Relaxed structures from a DFT study of an adlayer of atomic C on Rh(111)

They can include metastable forms and reference structures, such as a clean host or a free molecule. Learned potentials proposed many of the starting structures, and made any amorphous part.

A slab (CRh64), relaxed in rev-vdW-DF2 with the first 32 atoms held:
65
Lattice="10.7803 0 0 -5.3901 9.336 0 0 0 22.5" pbc="T T F"
Rh 0 1.556 6
Rh 2.695 1.556 6
Rh 5.39 1.556 6
Rh 8.085 1.556 6
Rh -1.347 3.89 6
Rh 1.347 3.89 6
Rh 4.043 3.89 6
Rh 6.738 3.89 6
Rh -2.695 6.224 6
Rh 0 6.224 6
Rh 2.695 6.224 6
Rh 5.39 6.224 6
Rh -4.043 8.558 6
Rh -1.348 8.558 6
Rh 1.348 8.558 6
Rh 4.043 8.558 6
Rh 1.347 0.778 8.2
Rh 4.043 0.778 8.2
Rh 6.738 0.778 8.2
Rh 9.433 0.778 8.2
Rh 0 3.112 8.2
Rh 2.695 3.112 8.2
Rh 5.39 3.112 8.2
Rh 8.085 3.112 8.2
Rh -1.347 5.446 8.2
Rh 1.347 5.446 8.2
Rh 4.043 5.446 8.2
Rh 6.738 5.446 8.2
Rh -2.695 7.78 8.2
Rh 0 7.78 8.2
Rh 2.695 7.78 8.2
Rh 5.39 7.78 8.2
Rh 2.69 0.003 10.365
Rh 5.394 0.005 10.37
Rh 8.078 0.004 10.359
Rh 10.768 0.003 10.37
Rh 1.339 2.336 10.359
Rh 4.042 2.334 10.358
Rh 6.735 2.329 10.37
Rh 9.428 2.326 10.372
Rh -0.008 4.673 10.363
Rh 2.689 4.674 10.359
Rh 5.385 4.671 10.365
Rh 8.081 4.669 10.366
Rh -1.351 7.005 10.366
Rh 1.352 7.01 10.372
Rh 4.034 7.011 10.37
Rh 6.732 7.005 10.365
Rh 0.039 1.587 12.527
Rh 2.685 1.563 12.528
Rh 5.328 1.592 12.527
Rh -1.349 3.908 12.537
Rh 1.338 3.895 12.526
Rh 4.032 3.896 12.528
Rh 6.723 3.91 12.54
Rh -2.702 6.228 12.531
Rh -0.016 6.217 12.537
Rh 2.688 6.175 12.527
Rh 5.39 6.213 12.539
Rh -4.033 8.563 12.539
Rh -1.372 8.561 12.54
Rh 8.075 1.646 12.605
Rh 1.265 8.522 12.605
Rh 4.116 8.516 12.608
C 8.08 0.003 13.534

A slab (CRh64), relaxed in rev-vdW-DF2 with the first 32 atoms held:
65
Lattice="10.7803 0 0 -5.3901 9.336 0 0 0 22.5" pbc="T T F"
Rh 0 1.556 6
Rh 2.695 1.556 6
Rh 5.39 1.556 6
Rh 8.085 1.556 6
Rh -1.347 3.89 6
Rh 1.347 3.89 6
Rh 4.043 3.89 6
Rh 6.738 3.89 6
Rh -2.695 6.224 6
Rh 0 6.224 6
Rh 2.695 6.224 6
Rh 5.39 6.224 6
Rh -4.043 8.558 6
Rh -1.348 8.558 6
Rh 1.348 8.558 6
Rh 4.043 8.558 6
Rh 1.347 0.778 8.2
Rh 4.043 0.778 8.2
Rh 6.738 0.778 8.2
Rh 9.433 0.778 8.2
Rh 0 3.112 8.2
Rh 2.695 3.112 8.2
Rh 5.39 3.112 8.2
Rh 8.085 3.112 8.2
Rh -1.347 5.446 8.2
Rh 1.347 5.446 8.2
Rh 4.043 5.446 8.2
Rh 6.738 5.446 8.2
Rh -2.695 7.78 8.2
Rh 0 7.78 8.2
Rh 2.695 7.78 8.2
Rh 5.39 7.78 8.2
Rh 2.686 0.006 10.364
Rh 5.39 0.004 10.363
Rh 8.086 0.007 10.375
Rh 10.772 0.005 10.373
Rh 1.338 2.333 10.368
Rh 4.038 2.34 10.361
Rh 6.736 2.335 10.366
Rh 9.427 2.33 10.375
Rh -0.005 4.664 10.365
Rh 2.692 4.67 10.359
Rh 5.383 4.669 10.361
Rh 8.082 4.667 10.363
Rh -1.354 7.006 10.357
Rh 1.348 7.008 10.365
Rh 4.039 7.011 10.368
Rh 6.728 7.007 10.364
Rh 2.697 1.559 12.533
Rh 5.369 1.56 12.532
Rh 1.342 3.901 12.528
Rh 4.031 3.897 12.527
Rh 6.724 3.906 12.532
Rh -1.359 3.951 12.533
Rh -2.702 6.227 12.527
Rh -0.004 6.226 12.526
Rh 2.682 6.223 12.528
Rh 5.388 6.221 12.533
Rh -3.998 8.532 12.536
Rh 1.289 8.537 12.533
Rh -1.353 8.563 12.527
Rh 0.079 1.606 12.653
Rh 7.982 1.615 12.66
Rh 4.038 8.464 12.653
C 9.42 0.785 13.54

A slab (C6Rh64), relaxed in rev-vdW-DF2 with the first 32 atoms held:
70
Lattice="10.7803 0 0 -5.3901 9.336 0 0 0 22.5" pbc="T T F"
Rh 0 1.556 6
Rh 2.695 1.556 6
Rh 5.39 1.556 6
Rh 8.085 1.556 6
Rh -1.347 3.89 6
Rh 1.347 3.89 6
Rh 4.043 3.89 6
Rh 6.738 3.89 6
Rh -2.695 6.224 6
Rh 0 6.224 6
Rh 2.695 6.224 6
Rh 5.39 6.224 6
Rh -4.043 8.558 6
Rh -1.348 8.558 6
Rh 1.348 8.558 6
Rh 4.043 8.558 6
Rh 1.347 0.778 8.2
Rh 4.043 0.778 8.2
Rh 6.738 0.778 8.2
Rh 9.433 0.778 8.2
Rh 0 3.112 8.2
Rh 2.695 3.112 8.2
Rh 5.39 3.112 8.2
Rh 8.085 3.112 8.2
Rh -1.347 5.446 8.2
Rh 1.347 5.446 8.2
Rh 4.043 5.446 8.2
Rh 6.738 5.446 8.2
Rh -2.695 7.78 8.2
Rh 0 7.78 8.2
Rh 2.695 7.78 8.2
Rh 5.39 7.78 8.2
Rh 2.692 0 10.38
Rh 5.391 0.007 10.384
Rh 8.082 0.011 10.354
Rh 10.762 0.006 10.366
Rh 1.355 2.344 10.364
Rh 6.741 2.332 10.386
Rh 9.424 2.327 10.357
Rh 4.049 2.35 10.381
Rh -0.002 4.668 10.379
Rh 2.699 4.665 10.351
Rh 5.388 4.663 10.35
Rh 8.088 4.661 10.375
Rh -4.033 7.004 10.366
Rh -1.347 7.014 10.357
Rh 1.343 7.002 10.367
Rh 4.034 6.981 10.374
Rh 0.074 1.514 12.605
Rh 1.301 3.844 12.59
Rh 6.78 3.849 12.586
Rh -1.343 3.924 12.603
Rh -2.742 6.201 12.607
Rh 0.011 6.206 12.612
Rh 2.67 6.256 12.601
Rh 5.427 6.289 12.61
Rh 1.316 8.506 12.586
Rh 4.088 8.5 12.607
Rh -4.103 8.553 12.551
Rh 2.656 1.526 12.659
Rh 8.08 1.537 12.744
Rh 5.408 1.556 12.663
Rh 4.047 3.888 12.715
Rh -1.368 8.565 12.784
C -1.214 2.404 13.661
C 2.554 4.718 13.654
C 5.53 4.726 13.653
C -1.374 6.873 13.691
C 2.668 9.147 13.668
C 4.046 0.919 13.763

A slab (C6Rh64), relaxed in rev-vdW-DF2 with the first 32 atoms held:
70
Lattice="10.7803 0 0 -5.3901 9.336 0 0 0 22.5" pbc="T T F"
Rh 0 1.556 6
Rh 2.695 1.556 6
Rh 5.39 1.556 6
Rh 8.085 1.556 6
Rh -1.347 3.89 6
Rh 1.347 3.89 6
Rh 4.043 3.89 6
Rh 6.738 3.89 6
Rh -2.695 6.224 6
Rh 0 6.224 6
Rh 2.695 6.224 6
Rh 5.39 6.224 6
Rh -4.043 8.558 6
Rh -1.348 8.558 6
Rh 1.348 8.558 6
Rh 4.043 8.558 6
Rh 1.347 0.778 8.2
Rh 4.043 0.778 8.2
Rh 6.738 0.778 8.2
Rh 9.433 0.778 8.2
Rh 0 3.112 8.2
Rh 2.695 3.112 8.2
Rh 5.39 3.112 8.2
Rh 8.085 3.112 8.2
Rh -1.347 5.446 8.2
Rh 1.347 5.446 8.2
Rh 4.043 5.446 8.2
Rh 6.738 5.446 8.2
Rh -2.695 7.78 8.2
Rh 0 7.78 8.2
Rh 2.695 7.78 8.2
Rh 5.39 7.78 8.2
Rh 6.727 2.33 10.349
Rh -0.002 4.67 10.343
Rh 5.395 0.005 10.358
Rh 8.072 0.015 10.377
Rh -1.345 2.338 10.372
Rh 1.352 2.323 10.362
Rh 4.047 2.324 10.381
Rh -2.695 4.67 10.371
Rh 2.691 4.676 10.361
Rh 5.387 4.664 10.386
Rh -1.346 7.005 10.376
Rh 1.343 6.994 10.368
Rh 4.056 7.009 10.388
Rh 6.728 7.007 10.363
Rh -2.701 9.335 10.393
Rh 5.389 9.326 10.356
Rh 2.703 1.594 12.533
Rh 0.01 1.627 12.588
Rh 8.126 1.562 12.597
Rh -1.367 3.888 12.61
Rh 1.398 3.851 12.604
Rh 6.769 3.937 12.586
Rh -2.648 6.208 12.594
Rh 0.025 6.256 12.602
Rh -1.396 8.534 12.596
Rh 1.384 8.505 12.617
Rh 3.978 8.581 12.62
Rh 5.369 1.571 12.736
Rh 4.015 3.85 12.673
Rh 2.691 6.271 12.666
Rh -4.039 8.59 12.737
Rh 5.386 6.192 12.774
C 0.029 4.659 13.62
C 10.636 0.133 13.671
C 6.851 2.436 13.663
C -3.912 6.939 13.726
C -0.03 9.196 13.66
C 3.912 5.372 13.761

A slab (C6Rh64), relaxed in rev-vdW-DF2 with the first 32 atoms held:
70
Lattice="10.7803 0 0 -5.3901 9.336 0 0 0 22.5" pbc="T T F"
Rh 0 1.556 6
Rh 2.695 1.556 6
Rh 5.39 1.556 6
Rh 8.085 1.556 6
Rh -1.347 3.89 6
Rh 1.347 3.89 6
Rh 4.043 3.89 6
Rh 6.738 3.89 6
Rh -2.695 6.224 6
Rh 0 6.224 6
Rh 2.695 6.224 6
Rh 5.39 6.224 6
Rh -4.043 8.558 6
Rh -1.348 8.558 6
Rh 1.348 8.558 6
Rh 4.043 8.558 6
Rh 1.347 0.778 8.2
Rh 4.043 0.778 8.2
Rh 6.738 0.778 8.2
Rh 9.433 0.778 8.2
Rh 0 3.112 8.2
Rh 2.695 3.112 8.2
Rh 5.39 3.112 8.2
Rh 8.085 3.112 8.2
Rh -1.347 5.446 8.2
Rh 1.347 5.446 8.2
Rh 4.043 5.446 8.2
Rh 6.738 5.446 8.2
Rh -2.695 7.78 8.2
Rh 0 7.78 8.2
Rh 2.695 7.78 8.2
Rh 5.39 7.78 8.2
Rh 2.703 -0.001 10.373
Rh 5.405 0.002 10.388
Rh 1.351 2.332 10.377
Rh 4.052 2.328 10.353
Rh 6.734 2.336 10.356
Rh 9.432 2.327 10.373
Rh 5.389 4.648 10.382
Rh -2.673 4.672 10.385
Rh 0 4.678 10.352
Rh 2.697 4.669 10.369
Rh -1.349 6.998 10.359
Rh 1.34 7.004 10.39
Rh 4.048 7.004 10.36
Rh 6.725 7.011 10.382
Rh 2.698 9.326 10.39
Rh 5.384 9.328 10.353
Rh 1.348 8.554 12.531
Rh 2.656 1.534 12.604
Rh 8.126 1.522 12.601
Rh 0.005 1.601 12.597
Rh -1.375 3.853 12.61
Rh 1.381 3.87 12.597
Rh 4.031 3.929 12.609
Rh 6.77 3.946 12.627
Rh -2.765 6.222 12.632
Rh 2.635 6.195 12.599
Rh 5.418 6.169 12.623
Rh -4.004 8.553 12.605
Rh -1.339 8.617 12.599
Rh 5.41 1.539 12.745
Rh -0.001 6.248 12.749
Rh 4.022 8.55 12.752
C 0.109 0.086 13.67
C 3.915 2.392 13.669
C 6.898 2.396 13.686
C 0.011 4.532 13.673
C 4.004 6.832 13.677
C -1.486 7.118 13.681

A slab (C6Rh64), relaxed in rev-vdW-DF2 with the first 32 atoms held:
70
Lattice="10.7803 0 0 -5.3901 9.336 0 0 0 22.5" pbc="T T F"
Rh 0 1.556 6
Rh 2.695 1.556 6
Rh 5.39 1.556 6
Rh 8.085 1.556 6
Rh -1.347 3.89 6
Rh 1.347 3.89 6
Rh 4.043 3.89 6
Rh 6.738 3.89 6
Rh -2.695 6.224 6
Rh 0 6.224 6
Rh 2.695 6.224 6
Rh 5.39 6.224 6
Rh -4.043 8.558 6
Rh -1.348 8.558 6
Rh 1.348 8.558 6
Rh 4.043 8.558 6
Rh 1.347 0.778 8.2
Rh 4.043 0.778 8.2
Rh 6.738 0.778 8.2
Rh 9.433 0.778 8.2
Rh 0 3.112 8.2
Rh 2.695 3.112 8.2
Rh 5.39 3.112 8.2
Rh 8.085 3.112 8.2
Rh -1.347 5.446 8.2
Rh 1.347 5.446 8.2
Rh 4.043 5.446 8.2
Rh 6.738 5.446 8.2
Rh -2.695 7.78 8.2
Rh 0 7.78 8.2
Rh 2.695 7.78 8.2
Rh 5.39 7.78 8.2
Rh 6.734 7.002 10.339
Rh 2.696 0.002 10.36
Rh 5.402 0.005 10.361
Rh 8.084 0.006 10.374
Rh -1.342 2.335 10.383
Rh 1.349 2.347 10.389
Rh 4.038 2.345 10.367
Rh 6.744 2.331 10.352
Rh -2.695 4.668 10.37
Rh 0.004 4.674 10.36
Rh 2.681 4.671 10.351
Rh 5.392 4.665 10.382
Rh -1.355 7.002 10.382
Rh 1.342 6.986 10.385
Rh 4.054 7.001 10.369
Rh 5.388 9.332 10.361
Rh 2.677 1.518 12.548
Rh 5.312 1.541 12.602
Rh -1.409 3.883 12.583
Rh 4.077 3.86 12.584
Rh 6.729 3.91 12.611
Rh -2.714 6.201 12.592
Rh 5.348 6.222 12.601
Rh 2.731 6.278 12.602
Rh -4.024 8.618 12.599
Rh 8.081 1.536 12.749
Rh 0.044 1.554 12.668
Rh 1.343 3.86 12.727
Rh 1.351 8.524 12.654
Rh 3.998 8.535 12.668
Rh -1.385 8.601 12.66
Rh -0.045 6.252 12.768
C -4.054 7.03 13.618
C 6.602 2.373 13.675
C -0.154 4.601 13.715
C 2.837 4.732 13.652
C 9.541 0.718 13.754
C -0.024 7.948 13.771

A slab (C8Rh64), relaxed in rev-vdW-DF2 with the first 32 atoms held:
72
Lattice="10.7803 0 0 -5.3901 9.336 0 0 0 22.5" pbc="T T F"
Rh 0 1.556 6
Rh 2.695 1.556 6
Rh 5.39 1.556 6
Rh 8.085 1.556 6
Rh -1.347 3.89 6
Rh 1.347 3.89 6
Rh 4.043 3.89 6
Rh 6.738 3.89 6
Rh -2.695 6.224 6
Rh 0 6.224 6
Rh 2.695 6.224 6
Rh 5.39 6.224 6
Rh -4.043 8.558 6
Rh -1.348 8.558 6
Rh 1.348 8.558 6
Rh 4.043 8.558 6
Rh 1.347 0.778 8.2
Rh 4.043 0.778 8.2
Rh 6.738 0.778 8.2
Rh 9.433 0.778 8.2
Rh 0 3.112 8.2
Rh 2.695 3.112 8.2
Rh 5.39 3.112 8.2
Rh 8.085 3.112 8.2
Rh -1.347 5.446 8.2
Rh 1.347 5.446 8.2
Rh 4.043 5.446 8.2
Rh 6.738 5.446 8.2
Rh -2.695 7.78 8.2
Rh 0 7.78 8.2
Rh 2.695 7.78 8.2
Rh 5.39 7.78 8.2
Rh 0.012 0.006 10.379
Rh 2.699 0.003 10.364
Rh 5.394 0.003 10.357
Rh -1.344 2.337 10.357
Rh 1.355 2.331 10.359
Rh 4.055 2.34 10.379
Rh 6.742 2.337 10.364
Rh -2.683 4.674 10.379
Rh 0.004 4.67 10.364
Rh 2.698 4.671 10.356
Rh 5.398 4.665 10.359
Rh -4.039 7.005 10.357
Rh -1.34 6.999 10.359
Rh 1.36 7.008 10.379
Rh 4.047 7.005 10.364
Rh 2.703 9.333 10.359
Rh 2.629 1.517 12.631
Rh 8.007 1.504 12.561
Rh 1.27 3.838 12.561
Rh 6.672 3.851 12.631
Rh -0.066 6.185 12.631
Rh 5.313 6.172 12.561
Rh -1.425 8.506 12.561
Rh 3.976 8.518 12.632
Rh -0.052 1.5 12.756
Rh 5.324 1.527 12.775
Rh 3.99 3.835 12.756
Rh -1.414 3.861 12.775
Rh -2.747 6.168 12.756
Rh 2.629 6.195 12.775
Rh -4.108 8.529 12.775
Rh 1.295 8.503 12.756
C 9.221 2.204 13.735
C 2.484 4.54 13.735
C 6.527 6.873 13.735
C -0.211 9.207 13.735
C 1.427 0.819 13.822
C 5.469 3.153 13.822
C -1.268 5.486 13.822
C 2.773 7.821 13.822

A slab (C8Rh64), relaxed in rev-vdW-DF2 with the first 32 atoms held:
72
Lattice="10.7803 0 0 -5.3901 9.336 0 0 0 22.5" pbc="T T F"
Rh 0 1.556 6
Rh 2.695 1.556 6
Rh 5.39 1.556 6
Rh 8.085 1.556 6
Rh -1.347 3.89 6
Rh 1.347 3.89 6
Rh 4.043 3.89 6
Rh 6.738 3.89 6
Rh -2.695 6.224 6
Rh 0 6.224 6
Rh 2.695 6.224 6
Rh 5.39 6.224 6
Rh -4.043 8.558 6
Rh -1.348 8.558 6
Rh 1.348 8.558 6
Rh 4.043 8.558 6
Rh 1.347 0.778 8.2
Rh 4.043 0.778 8.2
Rh 6.738 0.778 8.2
Rh 9.433 0.778 8.2
Rh 0 3.112 8.2
Rh 2.695 3.112 8.2
Rh 5.39 3.112 8.2
Rh 8.085 3.112 8.2
Rh -1.347 5.446 8.2
Rh 1.347 5.446 8.2
Rh 4.043 5.446 8.2
Rh 6.738 5.446 8.2
Rh -2.695 7.78 8.2
Rh 0 7.78 8.2
Rh 2.695 7.78 8.2
Rh 5.39 7.78 8.2
Rh 0.011 9.329 10.344
Rh 0.007 0.003 10.382
Rh -1.345 2.339 10.368
Rh 1.351 2.331 10.354
Rh 4.051 2.339 10.368
Rh 6.737 2.325 10.355
Rh -0.002 4.677 10.36
Rh 2.699 4.674 10.354
Rh 5.387 4.668 10.354
Rh 8.078 4.675 10.4
Rh -4.042 7 10.366
Rh -1.34 7.002 10.362
Rh 1.363 7.005 10.372
Rh 4.061 6.983 10.389
Rh -2.693 9.335 10.368
Rh 2.712 9.327 10.361
Rh 1.228 3.833 12.548
Rh 7.993 1.503 12.571
Rh 2.68 1.553 12.638
Rh 5.347 1.577 12.604
Rh 6.733 3.806 12.568
Rh -0.05 6.212 12.625
Rh -1.391 8.548 12.571
Rh 3.996 8.52 12.636
Rh 3.955 3.828 12.693
Rh 5.383 6.181 12.704
Rh -4.085 8.597 12.731
Rh -0.071 1.516 12.779
Rh -1.411 3.86 12.818
Rh -2.692 6.231 12.753
Rh 2.622 6.207 12.764
Rh 1.316 8.523 12.764
C 5.217 0.041 13.684
C 2.439 4.545 13.7
C 5.445 4.473 13.681
C 1.434 0.91 13.812
C 9.191 2.205 13.77
C -1.228 5.489 13.824
C 6.698 7.037 13.769
C 2.781 7.819 13.823

A slab (C8Rh64), relaxed in rev-vdW-DF2 with the first 32 atoms held:
72
Lattice="10.7803 0 0 -5.3901 9.336 0 0 0 22.5" pbc="T T F"
Rh 0 1.556 6
Rh 2.695 1.556 6
Rh 5.39 1.556 6
Rh 8.085 1.556 6
Rh -1.347 3.89 6
Rh 1.347 3.89 6
Rh 4.043 3.89 6
Rh 6.738 3.89 6
Rh -2.695 6.224 6
Rh 0 6.224 6
Rh 2.695 6.224 6
Rh 5.39 6.224 6
Rh -4.043 8.558 6
Rh -1.348 8.558 6
Rh 1.348 8.558 6
Rh 4.043 8.558 6
Rh 1.347 0.778 8.2
Rh 4.043 0.778 8.2
Rh 6.738 0.778 8.2
Rh 9.433 0.778 8.2
Rh 0 3.112 8.2
Rh 2.695 3.112 8.2
Rh 5.39 3.112 8.2
Rh 8.085 3.112 8.2
Rh -1.347 5.446 8.2
Rh 1.347 5.446 8.2
Rh 4.043 5.446 8.2
Rh 6.738 5.446 8.2
Rh -2.695 7.78 8.2
Rh 0 7.78 8.2
Rh 2.695 7.78 8.2
Rh 5.39 7.78 8.2
Rh 2.692 0 10.349
Rh 5.391 0.005 10.356
Rh 1.344 2.332 10.357
Rh 4.038 2.34 10.391
Rh 6.736 2.328 10.361
Rh 9.431 2.324 10.378
Rh -2.676 4.657 10.36
Rh 0.024 4.657 10.391
Rh 2.689 4.674 10.353
Rh 5.395 4.679 10.353
Rh -4.03 6.996 10.35
Rh -1.332 6.997 10.388
Rh 1.345 7.001 10.363
Rh 4.044 6.998 10.371
Rh 2.676 9.333 10.382
Rh 5.384 9.33 10.374
Rh 2.709 1.526 12.591
Rh -1.336 3.931 12.641
Rh 4.118 3.916 12.567
Rh 6.741 4.012 12.562
Rh 5.351 6.256 12.607
Rh -4.051 8.608 12.595
Rh -1.439 8.566 12.563
Rh 4.011 8.56 12.648
Rh -0.051 1.553 12.746
Rh 5.374 1.643 12.736
Rh 1.387 3.88 12.723
Rh 2.729 6.281 12.682
Rh 1.288 8.616 12.687
Rh 8.091 1.627 12.761
Rh -0.008 6.222 12.768
Rh -2.697 6.259 12.804
C 5.126 0.033 13.698
C 1.419 2.232 13.725
C 6.729 2.605 13.728
C 2.878 4.648 13.7
C 6.591 7.132 13.711
C 9.363 0.643 13.815
C -1.372 5.324 13.838
C 1.359 7.077 13.76

A slab (C8Rh64), relaxed in rev-vdW-DF2 with the first 32 atoms held:
72
Lattice="10.7803 0 0 -5.3901 9.336 0 0 0 22.5" pbc="T T F"
Rh 0 1.556 6
Rh 2.695 1.556 6
Rh 5.39 1.556 6
Rh 8.085 1.556 6
Rh -1.347 3.89 6
Rh 1.347 3.89 6
Rh 4.043 3.89 6
Rh 6.738 3.89 6
Rh -2.695 6.224 6
Rh 0 6.224 6
Rh 2.695 6.224 6
Rh 5.39 6.224 6
Rh -4.043 8.558 6
Rh -1.348 8.558 6
Rh 1.348 8.558 6
Rh 4.043 8.558 6
Rh 1.347 0.778 8.2
Rh 4.043 0.778 8.2
Rh 6.738 0.778 8.2
Rh 9.433 0.778 8.2
Rh 0 3.112 8.2
Rh 2.695 3.112 8.2
Rh 5.39 3.112 8.2
Rh 8.085 3.112 8.2
Rh -1.347 5.446 8.2
Rh 1.347 5.446 8.2
Rh 4.043 5.446 8.2
Rh 6.738 5.446 8.2
Rh -2.695 7.78 8.2
Rh 0 7.78 8.2
Rh 2.695 7.78 8.2
Rh 5.39 7.78 8.2
Rh 8.092 0.009 10.346
Rh 2.701 4.663 10.338
Rh 5.399 0.006 10.364
Rh 10.765 0.003 10.392
Rh 1.358 2.324 10.386
Rh 4.045 2.338 10.388
Rh 6.758 2.333 10.362
Rh 9.432 2.326 10.359
Rh -2.702 4.685 10.385
Rh -0.004 4.663 10.361
Rh 5.394 4.669 10.352
Rh -4.039 7.008 10.368
Rh -1.357 7.012 10.353
Rh 1.348 6.997 10.359
Rh 4.051 6.984 10.383
Rh -2.698 9.321 10.395
Rh 5.408 1.586 12.626
Rh 6.758 3.839 12.581
Rh 1.268 3.878 12.572
Rh -1.375 3.967 12.591
Rh 0.031 6.187 12.587
Rh 2.664 6.25 12.604
Rh 1.301 8.497 12.571
Rh 4.019 8.503 12.595
Rh 8.039 1.533 12.734
Rh 3.975 3.863 12.684
Rh -2.702 6.237 12.718
Rh 5.356 6.195 12.692
Rh 2.697 1.548 12.813
Rh -0.051 1.615 12.767
Rh -4.108 8.597 12.75
Rh -1.311 8.564 12.767
C 9.305 2.539 13.743
C 5.438 4.488 13.693
C 2.485 4.728 13.673
C -1.203 6.925 13.743
C 2.635 9.137 13.677
C 4.233 0.836 13.808
C 1.272 0.853 13.844
C 6.663 7.025 13.771

A slab (C9Rh64), relaxed in rev-vdW-DF2 with the first 32 atoms held:
73
Lattice="10.7803 0 0 -5.3901 9.336 0 0 0 22.5" pbc="T T F"
Rh 0 1.556 6
Rh 2.695 1.556 6
Rh 5.39 1.556 6
Rh 8.085 1.556 6
Rh -1.347 3.89 6
Rh 1.347 3.89 6
Rh 4.043 3.89 6
Rh 6.738 3.89 6
Rh -2.695 6.224 6
Rh 0 6.224 6
Rh 2.695 6.224 6
Rh 5.39 6.224 6
Rh -4.043 8.558 6
Rh -1.348 8.558 6
Rh 1.348 8.558 6
Rh 4.043 8.558 6
Rh 1.347 0.778 8.2
Rh 4.043 0.778 8.2
Rh 6.738 0.778 8.2
Rh 9.433 0.778 8.2
Rh 0 3.112 8.2
Rh 2.695 3.112 8.2
Rh 5.39 3.112 8.2
Rh 8.085 3.112 8.2
Rh -1.347 5.446 8.2
Rh 1.347 5.446 8.2
Rh 4.043 5.446 8.2
Rh 6.738 5.446 8.2
Rh -2.695 7.78 8.2
Rh 0 7.78 8.2
Rh 2.695 7.78 8.2
Rh 5.39 7.78 8.2
Rh 5.4 0.002 10.347
Rh 2.702 4.674 10.347
Rh 0.009 0.001 10.374
Rh 2.7 0.004 10.355
Rh 8.091 0.007 10.378
Rh -1.349 2.336 10.361
Rh 1.358 2.329 10.351
Rh 4.069 2.344 10.374
Rh 6.741 2.326 10.358
Rh 0.001 4.672 10.356
Rh 5.387 4.668 10.357
Rh 8.073 4.656 10.408
Rh -4.039 6.996 10.36
Rh -1.34 6.995 10.352
Rh 1.361 7.008 10.366
Rh 4.054 6.993 10.383
Rh 1.251 3.838 12.537
Rh -1.432 8.496 12.537
Rh -0.056 6.191 12.634
Rh 4.012 8.543 12.642
Rh 0.009 1.504 12.727
Rh 5.315 1.491 12.685
Rh 8.077 1.529 12.675
Rh 2.688 1.554 12.65
Rh 3.948 3.846 12.681
Rh 6.681 3.862 12.677
Rh 5.364 6.231 12.68
Rh 1.313 8.491 12.746
Rh -4.075 8.587 12.735
Rh -1.372 3.875 12.773
Rh -2.718 6.208 12.758
Rh 2.625 6.218 12.768
C 6.675 2.28 13.737
C 2.424 4.568 13.71
C 5.298 4.647 13.735
C -0.21 9.153 13.707
C 1.494 0.861 13.841
C 9.449 2.286 13.794
C -1.249 5.504 13.837
C 6.708 7.041 13.796
C 2.797 7.838 13.818

A slab (C9Rh64), relaxed in rev-vdW-DF2 with the first 32 atoms held:
73
Lattice="10.7803 0 0 -5.3901 9.336 0 0 0 22.5" pbc="T T F"
Rh 0 1.556 6
Rh 2.695 1.556 6
Rh 5.39 1.556 6
Rh 8.085 1.556 6
Rh -1.347 3.89 6
Rh 1.347 3.89 6
Rh 4.043 3.89 6
Rh 6.738 3.89 6
Rh -2.695 6.224 6
Rh 0 6.224 6
Rh 2.695 6.224 6
Rh 5.39 6.224 6
Rh -4.043 8.558 6
Rh -1.348 8.558 6
Rh 1.348 8.558 6
Rh 4.043 8.558 6
Rh 1.347 0.778 8.2
Rh 4.043 0.778 8.2
Rh 6.738 0.778 8.2
Rh 9.433 0.778 8.2
Rh 0 3.112 8.2
Rh 2.695 3.112 8.2
Rh 5.39 3.112 8.2
Rh 8.085 3.112 8.2
Rh -1.347 5.446 8.2
Rh 1.347 5.446 8.2
Rh 4.043 5.446 8.2
Rh 6.738 5.446 8.2
Rh -2.695 7.78 8.2
Rh 0 7.78 8.2
Rh 2.695 7.78 8.2
Rh 5.39 7.78 8.2
Rh 2.694 4.669 10.349
Rh 0.014 0.002 10.364
Rh 2.702 0.001 10.371
Rh 5.391 0.01 10.363
Rh 8.085 0.019 10.377
Rh 1.356 2.329 10.368
Rh 4.049 2.333 10.371
Rh 6.732 2.325 10.362
Rh 9.432 2.333 10.358
Rh -2.69 4.659 10.386
Rh 0.003 4.672 10.355
Rh 5.38 4.656 10.361
Rh -4.041 6.999 10.357
Rh -1.339 6.994 10.352
Rh 1.364 7.014 10.369
Rh 4.049 7.01 10.366
Rh -1.415 8.477 12.543
Rh 1.299 3.867 12.552
Rh 6.687 3.923 12.572
Rh -0.022 6.202 12.641
Rh 5.328 6.169 12.587
Rh 4.029 8.56 12.635
Rh 0.024 1.511 12.719
Rh 2.666 1.516 12.735
Rh 8.1 1.575 12.676
Rh 4 3.915 12.697
Rh 1.352 8.499 12.726
Rh 5.369 1.498 12.8
Rh -1.332 3.904 12.752
Rh -2.725 6.178 12.78
Rh 2.667 6.263 12.76
Rh -4.083 8.485 12.765
C 6.763 2.526 13.724
C 2.445 4.656 13.721
C -0.163 9.05 13.72
C 1.355 0.685 13.845
C -1.307 2.326 13.785
C 3.941 2.39 13.809
C -1.239 5.538 13.838
C 6.554 6.825 13.783
C 2.837 7.884 13.84
